Relaxed structures from a DFT study of interstitial H near the interface of nitrided SiO2 on 4H-SiC(11-20)

They can include metastable forms and reference structures, such as a clean host or a free molecule. Learned potentials proposed many of the starting structures, and made any amorphous part.

A periodic cell (C136H9N24O120Si214, charge -1), relaxed in HSE06:
503
Lattice="10.6618 10.0772 0 -10.6618 10.0772 0 0.2082 1.0451 27.3764" pbc="T T T"
Si -8.029 10.245 0.62
Si 2.633 10.242 0.615
C -7.94 12.206 0.583
C 2.721 12.207 0.58
Si 0.948 2.88 0.658
Si -0.71 5.386 0.697
Si -4.465 7.815 0.731
Si 6.196 7.813 0.736
C -4.362 9.689 0.718
C 6.302 9.687 0.719
Si -2.651 10.481 0.745
Si 8.011 10.478 0.745
Si 0.948 12.957 0.659
Si -0.711 15.463 0.7
Si 4.588 5.284 0.806
Si 0.937 7.841 0.785
Si -4.401 12.929 0.806
Si 6.261 12.927 0.806
Si 4.59 15.359 0.801
Si 0.938 17.917 0.79
N -4.452 4.601 0.916
N 0.873 4.639 0.866
N -6.034 7.033 0.923
N 4.627 7.033 0.929
N -0.65 7.134 0.912
N -9.655 9.601 0.868
N 1.004 9.603 0.865
N -2.817 12.227 0.929
N 7.846 12.225 0.929
N -4.452 14.679 0.919
N 0.874 14.719 0.869
N -0.647 17.21 0.917
C 0.038 2.121 2.143
C -1.729 4.664 2.132
C -7.043 9.654 2.14
C 3.618 9.656 2.13
C 0.037 12.203 2.144
C -1.73 14.743 2.135
Si 0.075 0.234 2.185
Si -1.753 2.774 2.191
C 3.579 4.639 2.238
Si -3.498 5.281 2.213
Si 1.816 5.27 2.218
C 1.876 7.149 2.222
C -3.456 7.168 2.162
C 7.207 7.168 2.168
Si -7.012 7.747 2.223
Si 3.649 7.748 2.238
Si -1.681 7.795 2.194
C -1.7 9.698 2.165
C 8.966 9.697 2.166
Si -5.288 10.338 2.216
Si 0.076 10.312 2.188
Si 5.374 10.336 2.217
Si -7.082 12.821 2.221
Si 3.579 12.82 2.219
Si -1.754 12.852 2.192
C 3.581 14.717 2.234
Si 1.818 15.347 2.219
Si -3.501 15.36 2.218
C 1.879 17.227 2.231
Si -1.682 17.872 2.197
C -5.32 12.22 2.262
C 5.343 12.22 2.262
Si 0.915 2.744 3.73
Si -0.839 5.28 3.733
Si -4.36 7.794 3.743
Si 6.287 7.795 3.749
C -9.723 9.682 3.75
C -4.378 9.687 3.736
C 0.938 9.684 3.749
C 6.296 9.689 3.734
Si -7.943 10.291 3.721
Si -2.596 10.322 3.742
Si 2.723 10.3 3.712
Si 8.071 10.322 3.742
C -7.971 12.188 3.737
C 2.687 12.199 3.732
Si 0.916 12.829 3.732
Si -0.84 15.358 3.736
C 0.93 4.628 3.751
C -4.376 4.66 3.768
Si 4.49 5.287 3.781
C -6.141 7.17 3.776
C -0.835 7.18 3.753
C 4.509 7.181 3.795
Si 0.955 7.785 3.757
C -2.602 12.225 3.76
C 8.064 12.225 3.76
Si -4.393 12.844 3.776
Si 6.272 12.843 3.776
C -4.38 14.736 3.772
C 0.933 14.722 3.757
Si 4.495 15.346 3.775
C -0.826 17.258 3.758
Si 0.96 17.866 3.764
C 3.64 9.718 5.224
Si 0.059 0.236 5.29
C 0.049 2.127 5.281
Si -1.722 2.761 5.296
C -1.721 4.649 5.278
C 3.603 4.631 5.298
Si -3.493 5.283 5.297
Si 1.823 5.264 5.284
C 1.822 7.135 5.257
C -3.481 7.176 5.28
C 7.184 7.174 5.28
Si -7.039 7.792 5.298
Si -1.7 7.796 5.298
C -7.047 9.681 5.27
C -1.723 9.686 5.276
C 8.947 9.686 5.282
Si -5.268 10.312 5.279
Si 0.051 10.321 5.289
Si 5.398 10.321 5.27
C -5.282 12.205 5.295
C 0.046 12.214 5.276
C 5.386 12.216 5.296
Si -7.063 12.825 5.282
Si -1.722 12.837 5.295
Si 3.594 12.812 5.291
C -1.723 14.726 5.278
C 3.604 14.71 5.297
Si 1.829 15.344 5.293
Si -3.497 15.358 5.299
C 1.845 17.243 5.293
Si -1.71 17.874 5.291
Si 3.584 7.825 5.36
Si 0.94 2.754 6.819
C 0.942 4.636 6.825
C -4.385 4.651 6.829
Si -0.824 5.291 6.818
Si 4.506 5.269 6.828
C 4.549 7.138 6.831
C -6.154 7.169 6.831
C -0.806 7.179 6.823
Si -4.377 7.795 6.815
Si 1.019 7.822 6.821
Si 6.287 7.792 6.815
H 2.733 8.452 6.816
C -9.713 9.681 6.829
C -4.384 9.683 6.815
C 0.899 9.715 6.829
C 6.278 9.686 6.815
Si 2.723 10.227 6.816
Si -7.94 10.313 6.816
Si -2.605 10.314 6.82
Si 8.052 10.317 6.82
C -7.947 12.203 6.823
C -2.612 12.207 6.831
C 2.715 12.183 6.823
C 8.05 12.212 6.831
Si -4.387 12.83 6.826
Si 0.951 12.818 6.819
Si 6.273 12.84 6.826
C -4.381 14.711 6.829
C 0.942 14.715 6.826
Si 4.498 15.348 6.828
Si -0.828 15.352 6.818
C -0.821 17.248 6.823
Si 0.953 17.869 6.823
C -3.485 7.174 8.345
C 7.181 7.172 8.347
Si -1.702 7.794 8.345
Si 3.583 7.826 8.301
Si -5.274 10.316 8.347
C 0.052 2.127 8.357
Si -1.723 2.757 8.365
C -1.72 4.645 8.355
C 3.606 4.639 8.36
Si -3.492 5.282 8.357
Si 1.827 5.27 8.363
C 1.822 7.139 8.385
Si -7.044 7.794 8.362
C -7.051 9.683 8.357
C -1.723 9.684 8.363
C 3.636 9.721 8.401
C 8.947 9.684 8.357
Si 0.05 10.321 8.369
Si 5.392 10.326 8.355
C -5.282 12.208 8.354
C 0.049 12.214 8.363
C 5.386 12.219 8.353
Si -7.057 12.834 8.362
Si -1.723 12.833 8.366
Si 3.599 12.821 8.353
C -1.722 14.722 8.356
C 3.607 14.718 8.36
Si 1.833 15.349 8.355
Si -3.496 15.357 8.356
C 1.844 17.245 8.352
Si -1.712 17.871 8.353
Si 0.058 20.39 8.369
Si 0.932 2.746 9.898
C 0.936 4.628 9.896
C -4.386 4.651 9.893
Si -0.835 5.272 9.892
Si 4.497 5.293 9.883
C -6.147 7.174 9.899
C -0.823 7.167 9.887
C 4.505 7.183 9.883
Si -4.371 7.798 9.876
Si 0.956 7.787 9.887
Si 6.277 7.798 9.871
C -9.712 9.68 9.918
C -4.384 9.685 9.877
C 0.949 9.682 9.918
C 6.289 9.688 9.879
Si -7.937 10.312 9.901
Si -2.608 10.315 9.893
Si 2.729 10.321 9.91
Si 8.059 10.315 9.893
C -7.95 12.206 9.908
C -2.621 12.21 9.905
C 2.708 12.217 9.913
C 8.045 12.21 9.905
Si -4.396 12.84 9.883
Si 0.932 12.831 9.897
Si 6.268 12.84 9.882
C -4.39 14.727 9.891
C 0.939 14.72 9.892
Si -0.836 15.35 9.891
Si 4.501 15.353 9.887
C -0.816 17.245 9.883
Si 0.96 17.868 9.883
C 0.041 2.121 11.433
C -1.738 4.637 11.437
C 3.62 4.655 11.422
Si -3.509 5.285 11.426
Si 1.834 5.265 11.416
C -3.481 7.18 11.406
C 1.853 7.172 11.41
C 7.181 7.181 11.401
Si -7.026 7.796 11.438
Si -1.695 7.797 11.412
Si 3.635 7.796 11.425
C -7.048 9.693 11.447
C -1.72 9.69 11.434
C 8.945 9.688 11.433
Si -5.263 10.322 11.403
Si 5.399 10.32 11.402
C -5.281 12.223 11.413
C 0.04 12.204 11.432
C 5.382 12.224 11.412
Si -7.069 12.842 11.444
Si 3.592 12.841 11.445
C -1.738 14.716 11.435
C 3.621 14.733 11.426
Si 1.836 15.343 11.416
Si -3.511 15.363 11.423
C 1.856 17.249 11.404
Si -1.696 17.874 11.41
Si -1.741 2.743 11.451
C 3.613 9.695 11.457
Si 0.059 10.305 11.464
Si -1.742 12.821 11.45
Si 0.058 20.381 11.468
Si -0.816 5.282 12.941
C -0.767 7.168 12.942
C -4.365 9.691 12.942
C 6.298 9.691 12.942
Si -0.816 15.359 12.939
C -0.767 17.245 12.938
Si 0.889 2.717 12.993
C 0.93 4.621 12.962
Si 4.48 5.289 12.977
C -6.103 7.17 13.005
C 4.558 7.17 13.001
Si -4.338 7.796 12.958
Si 1.002 7.787 12.956
Si 6.323 7.795 12.953
Si -7.954 10.336 12.988
Si -2.587 10.297 12.995
Si 2.709 10.334 12.993
Si 8.075 10.296 12.995
C -7.997 12.219 13.025
C -2.644 12.202 13.027
C 2.665 12.22 13.028
C 8.019 12.201 13.027
Si -4.412 12.847 12.962
Si 0.889 12.794 12.993
Si 6.25 12.845 12.962
C -4.396 14.736 13.002
C 0.931 14.699 12.96
C 6.267 14.736 13.004
Si 4.482 15.365 12.981
Si 1.001 17.864 12.954
C 0.953 9.676 13.071
C 0.954 19.752 13.069
N 2.019 7.104 14.223
N -5.441 12.218 14.237
N 5.221 12.217 14.237
N 2.019 17.18 14.217
N -0.089 2.001 14.306
N 3.49 4.624 14.292
N -3.331 7.137 14.253
N -1.649 9.576 14.333
N 9.015 9.575 14.332
N -0.089 12.08 14.307
N 3.49 14.702 14.293
N -3.331 17.214 14.25
Si -3.416 5.382 14.444
Si 1.883 5.371 14.387
Si -1.72 7.814 14.411
Si -5.315 10.457 14.353
Si 5.348 10.456 14.353
Si -7.019 12.952 14.448
Si 3.643 12.95 14.449
Si 1.883 15.448 14.385
Si -3.417 15.459 14.441
Si -1.721 17.891 14.409
Si -1.668 2.765 14.515
C -1.662 4.668 14.53
Si -7.072 7.822 14.46
Si 3.592 7.82 14.458
C -7.01 9.687 14.464
C 3.652 9.686 14.47
Si -0.063 10.33 14.549
Si -1.669 12.843 14.515
C -1.662 14.746 14.528
Si -0.063 20.406 14.549
H -7.519 10.043 15.368
H 3.147 10.039 15.377
O -4.326 10.122 15.577
O 6.338 10.125 15.577
O 0.919 5.16 15.706
O -1.018 7.112 15.725
O 0.919 15.238 15.704
O -1.017 17.19 15.722
O -4.195 4.946 15.793
H -2.244 12.353 15.786
H 8.419 12.351 15.786
O -4.194 15.023 15.792
Si -0.679 5.506 15.892
O -6.497 7.33 15.898
O 4.17 7.327 15.895
Si -0.679 15.583 15.891
O -7.512 12.606 15.981
O 3.152 12.606 15.983
O 0.435 9.916 16.078
O 0.436 19.992 16.078
O 4.157 4.684 17.107
O 4.156 14.763 17.109
Si -4.283 10.018 17.156
Si 6.378 10.019 17.156
Si -4.926 15.134 17.206
Si 5.736 15.134 17.207
O -1.11 5.075 17.393
Si -6.038 7.599 17.417
Si 4.625 7.598 17.415
Si -7.324 13.403 17.394
Si 3.337 13.404 17.395
O -1.109 15.155 17.392
O -5.541 9.122 17.615
O 5.121 9.121 17.613
O -2.913 9.335 17.598
O 7.749 9.337 17.599
Si 0.527 9.98 17.709
Si 0.527 20.057 17.709
O -4.835 6.569 17.752
O 5.826 6.568 17.753
O -4.257 11.489 17.769
O 6.401 11.489 17.772
O 0.413 1.447 18.134
O 1.91 3.578 18.076
O 0.411 11.524 18.134
O 1.908 13.657 18.073
O -4.257 14.082 18.225
O 6.405 14.082 18.226
O -8.725 9.419 18.269
O 1.937 9.421 18.27
O 3.419 7.336 18.456
O -6.44 12.59 18.49
O 4.221 12.593 18.493
O 3.421 17.413 18.46
O -0.601 9.17 18.558
O -0.601 19.248 18.558
Si -4.834 12.652 18.696
Si 5.826 12.653 18.698
Si 0.951 2.674 19.012
Si -0.786 5.033 18.971
Si -2.148 9.295 19.01
Si 8.513 9.296 19.011
Si 0.949 12.752 19.01
Si -0.786 15.112 18.97
O 0.438 6.042 19.319
Si -7.925 8.502 19.34
Si 2.737 8.501 19.338
O 0.438 16.12 19.32
O -0.343 3.546 19.419
O -0.344 13.625 19.418
O -2.768 8.035 19.804
O -2.768 18.114 19.804
O -2.041 5.505 19.888
O -2.41 10.599 19.943
O 8.252 10.601 19.944
O -2.042 15.584 19.887
O -6.731 9.308 20.064
O 3.932 9.306 20.062
O -4.359 12.425 20.206
O 6.303 12.427 20.208
O -8.862 12.269 20.295
O 1.801 12.272 20.292
O 1.787 7.897 20.503
O 1.786 17.976 20.504
Si 0.659 6.78 20.745
Si 0.658 16.858 20.746
Si -2.228 6.867 20.763
Si -2.228 16.945 20.764
Si -3.467 11.302 20.955
Si 7.194 11.302 20.955
O -0.761 7.396 21.23
O -0.762 17.475 21.231
O -4.532 10.173 21.445
O 6.128 10.173 21.444
Si -6.111 9.788 21.47
Si 4.55 9.786 21.469
O -6.932 11.12 21.828
O 3.726 11.117 21.827
Si -8.318 11.926 21.761
Si 2.343 11.927 21.758
O 1.027 5.707 21.905
O 1.027 15.787 21.906
O -3.197 6.622 22.022
O -3.196 16.701 22.023
O -2.621 12.062 22.11
O 8.04 12.06 22.112
O -6.351 8.6 22.537
O 4.313 8.598 22.535
O -9.488 11.065 22.485
O 1.169 11.069 22.48
O -7.997 13.246 22.645
O 2.666 13.246 22.642
O -0.987 4.122 22.664
O -0.986 14.2 22.664
O -3.663 14.31 22.945
O 6.998 14.309 22.947
Si -2.347 3.285 23.044
Si -2.346 13.364 23.042
Si 0.177 5.159 23.175
Si 0.178 15.237 23.176
Si -3.821 5.811 23.292
Si -3.82 15.888 23.292
O -5.355 6.325 23.549
O 5.307 6.324 23.55
Si -5.725 7.898 23.845
Si 4.937 7.897 23.845
O -0.478 6.369 23.988
O -0.477 16.447 23.991
O -4.272 8.539 24.071
O 6.389 8.539 24.074
Si -9.644 10.856 24.081
Si 1.017 10.858 24.076
Si 2.323 3.399 24.209
O 1.208 4.547 24.245
Si 2.324 13.476 24.207
O 1.211 14.626 24.244
O -0.531 10.74 24.445
O 10.131 10.739 24.446
O -8.764 9.6 24.539
O 1.899 9.601 24.527
O -2.097 12.862 24.565
O 8.564 12.861 24.567
O -2.966 5.998 24.662
O -2.965 16.074 24.663
O -9.014 12.146 24.826
O 1.647 12.147 24.822
O -3.104 10.523 25.02
O 7.558 10.522 25.024
Si -1.562 6.667 25.128
O -6.667 8.238 25.127
O 3.991 8.236 25.124
O -1.78 8.264 25.059
O -7.064 13.83 25.114
O 3.6 13.829 25.11
Si -1.562 16.744 25.13
O -1.781 18.34 25.061
Si -3.234 8.938 25.213
Si 7.427 8.936 25.218
Si -1.777 11.417 25.203
Si 8.885 11.416 25.205
Si -7.82 9.182 25.782
Si 2.837 9.183 25.775
O -1.124 6.132 26.589
O -3.759 8.409 26.636
O 6.904 8.407 26.64
O -7.276 10.495 26.626
O 3.381 10.496 26.617
Si -6.619 14.073 26.647
Si 4.043 14.071 26.645
O -1.124 16.21 26.592
H 0.421 3.615 26.795
O 1.876 8.378 26.794
O -1.509 11.409 26.786
O 9.156 11.408 26.788
H 0.421 13.698 26.795
O 1.885 18.452 26.805
O 4.115 5.62 26.87
O -5.069 13.552 26.852
O 5.593 13.551 26.851
O 4.116 15.697 26.866
H -4.693 11.081 27.206
H 5.971 11.077 27.205
